Relaxed surfaces of Fe7Si4O16 (P21/c)

Miller indices refer to the conventional cell with roughly a = 12.0 Å, b = 4.9 Å, c = 10.4 Å, beta = 90.9°. A slab's termination, or an adsorbate's site, needn't be the most stable one. Unless it was free, the lattice is the bulk crystal's, which may come from another functional.

A (001) slab with H2O added as an adsorbate (28 Fe, 2 H, 65 O and 16 Si atoms), relaxed in r2SCAN+U with the first 34 atoms held:
111
Lattice="9.6883 0 0 0 11.8594 0 0 0 23.9858" pbc="T T F"
O 0.841 6.339 6.015
O 5.682 6.341 6.018
Fe 0.246 4.601 6.182
Fe 5.096 4.6 6.182
Fe 0.172 10.391 6.175
Fe 5.015 10.391 6.177
O 0.945 2.852 6.313
O 5.792 2.851 6.311
O 0.871 0.256 6.373
O 5.717 0.256 6.369
O 1.2 8.844 6.547
O 6.042 8.844 6.55
Si 0.404 7.462 7.04
Si 5.243 7.463 7.044
Si 0.257 1.598 7.063
Si 5.102 1.596 7.06
O 3.663 7.679 7.142
O 8.511 7.674 7.137
O 3.501 1.593 7.243
O 8.344 1.591 7.25
O 3.678 10.408 7.667
O 8.522 10.403 7.664
O 3.939 4.48 7.76
O 8.781 4.48 7.761
Fe 2.362 3.17 8.039
Fe 7.204 3.169 8.039
Fe 2.347 0.141 8.066
Fe 7.191 0.138 8.068
Fe 2.479 8.721 8.118
Fe 7.328 8.715 8.112
O 0.944 1.606 8.583
O 5.787 1.604 8.58
O 1.034 7.442 8.612
O 5.879 7.442 8.613
O 1.236 10.4 9.036
O 6.08 10.401 9.041
Si 4.464 10.385 9.143
Si 9.309 10.381 9.141
Si 4.554 4.541 9.248
O 1.31 4.426 9.33
O 6.157 4.418 9.336
Si 9.395 4.541 9.254
O 3.789 9.002 9.734
O 8.631 8.999 9.733
O 3.773 11.617 9.94
O 8.625 11.616 9.939
O 3.744 3.333 10.052
O 8.59 3.331 10.067
O 3.924 5.81 10.07
O 8.763 5.802 10.087
Fe 4.699 1.568 10.398
Fe 9.562 1.561 10.397
Fe 0.044 7.44 10.445
Fe 4.891 7.444 10.444
Fe 7.295 4.643 11.041
Fe 2.477 4.655 11.034
Fe 2.284 10.529 11.086
Fe 7.127 10.528 11.082
O 1.504 6.289 11.407
O 6.343 6.284 11.408
O 1.319 8.762 11.423
O 6.167 8.761 11.439
O 1.359 0.472 11.542
O 6.205 0.482 11.504
O 1.384 3.083 11.721
O 6.194 3.1 11.768
O 3.737 7.675 12.147
Si 6.973 7.546 12.241
Si 2.133 7.557 12.23
O 8.576 7.67 12.158
Si 2.048 1.704 12.349
Si 6.875 1.706 12.323
O 3.664 1.685 12.436
O 8.492 1.703 12.439
O 8.259 4.622 12.91
O 3.492 4.667 12.859
O 3.347 10.476 12.91
O 8.2 10.5 12.902
Fe 0.061 3.365 13.291
Fe 4.731 0.1 13.439
Fe 9.606 0.108 13.423
Fe 4.886 3.34 13.417
Fe 4.779 8.932 13.442
Fe 9.628 8.933 13.439
O 1.531 7.624 13.725
O 6.353 7.584 13.732
O 6.096 1.647 13.8
O 1.237 1.708 13.799
O 1.207 4.488 14.224
O 1.054 10.501 14.239
O 5.908 10.497 14.231
Si 2.792 4.621 14.398
Si 2.656 10.517 14.429
Si 7.51 10.506 14.418
O 6.13 4.253 14.488
Si 7.694 4.59 14.499
O 3.54 3.217 14.881
O 8.568 3.234 15.005
O 3.236 0.036 15.07
O 8.114 11.852 15.111
O 8.198 9.246 15.165
O 3.349 9.27 15.199
Fe 7.408 1.724 15.287
Fe 2.706 7.496 15.285
Fe 7.537 7.484 15.286
Fe 2.429 1.711 15.495
O 3.187 5.718 15.479
O 8.112 5.738 15.506
H 0.289 3.107 16.104
O 1.037 2.791 16.67
H 1.407 3.597 17.048

A (001) slab (28 Fe, 64 O and 16 Si atoms), relaxed in r2SCAN+U with the first 34 atoms held:
108
Lattice="9.6883 0 0 0 11.8594 0 0 0 23.9858" pbc="T T F"
O 0.841 6.339 6.015
O 5.682 6.341 6.018
Fe 0.246 4.601 6.182
Fe 5.096 4.6 6.182
Fe 0.172 10.391 6.175
Fe 5.015 10.391 6.177
O 0.945 2.852 6.313
O 5.792 2.851 6.311
O 0.871 0.256 6.373
O 5.717 0.256 6.369
O 1.2 8.844 6.547
O 6.042 8.844 6.55
Si 0.404 7.462 7.04
Si 5.243 7.463 7.044
Si 0.257 1.598 7.063
Si 5.102 1.596 7.06
O 3.663 7.679 7.142
O 8.511 7.674 7.137
O 3.501 1.593 7.243
O 8.344 1.591 7.25
O 3.678 10.408 7.667
O 8.522 10.403 7.664
O 3.939 4.48 7.76
O 8.781 4.48 7.761
Fe 2.362 3.17 8.039
Fe 7.204 3.169 8.039
Fe 2.347 0.141 8.066
Fe 7.191 0.138 8.068
Fe 2.479 8.721 8.118
Fe 7.328 8.715 8.112
O 0.944 1.606 8.583
O 5.787 1.604 8.58
O 1.034 7.442 8.612
O 5.879 7.442 8.613
O 1.236 10.403 9.037
O 6.08 10.404 9.04
Si 4.465 10.385 9.143
Si 9.308 10.382 9.141
O 1.311 4.42 9.334
O 6.155 4.419 9.335
Si 4.552 4.54 9.251
Si 9.396 4.539 9.251
O 3.788 9.003 9.734
O 8.632 9 9.732
O 3.777 11.619 9.942
O 8.622 11.617 9.94
O 3.744 3.329 10.058
O 8.589 3.329 10.059
O 3.92 5.805 10.076
O 8.765 5.805 10.076
Fe 4.709 1.566 10.399
Fe 9.553 1.565 10.4
Fe 0.044 7.44 10.444
Fe 4.889 7.44 10.444
Fe 2.466 4.649 11.039
Fe 7.31 4.649 11.038
Fe 2.287 10.524 11.083
Fe 7.13 10.523 11.082
O 1.499 6.285 11.406
O 6.343 6.285 11.406
O 1.323 8.76 11.425
O 6.167 8.76 11.427
O 1.354 0.471 11.543
O 6.199 0.471 11.54
O 1.365 3.087 11.749
O 6.209 3.087 11.749
O 3.734 7.671 12.148
O 8.578 7.671 12.147
Si 2.131 7.55 12.232
Si 6.975 7.55 12.233
Si 2.041 1.706 12.341
Si 6.887 1.706 12.34
O 3.657 1.685 12.444
O 8.502 1.685 12.443
O 3.454 4.646 12.869
O 8.297 4.647 12.87
O 3.366 10.483 12.9
O 8.21 10.484 12.899
Fe 4.769 0.09 13.413
Fe 9.614 0.091 13.415
Fe 0.057 3.372 13.368
Fe 4.901 3.37 13.366
Fe 4.786 8.92 13.441
Fe 9.63 8.922 13.44
O 1.518 7.609 13.723
O 6.363 7.606 13.724
O 1.255 1.685 13.818
O 6.099 1.683 13.816
O 1.079 10.497 14.236
O 5.923 10.496 14.235
O 1.241 4.412 14.343
O 6.085 4.408 14.345
Si 2.822 4.626 14.441
Si 7.665 4.626 14.442
Si 2.68 10.492 14.42
Si 7.524 10.493 14.419
O 3.619 3.244 14.933
O 8.465 3.245 14.933
O 3.297 11.833 15.109
O 8.139 11.834 15.108
O 3.37 9.237 15.17
O 8.215 9.239 15.169
Fe 2.593 1.696 15.306
Fe 7.436 1.699 15.305
Fe 2.671 7.488 15.301
Fe 7.519 7.49 15.301
O 3.26 5.748 15.466
O 8.101 5.748 15.468
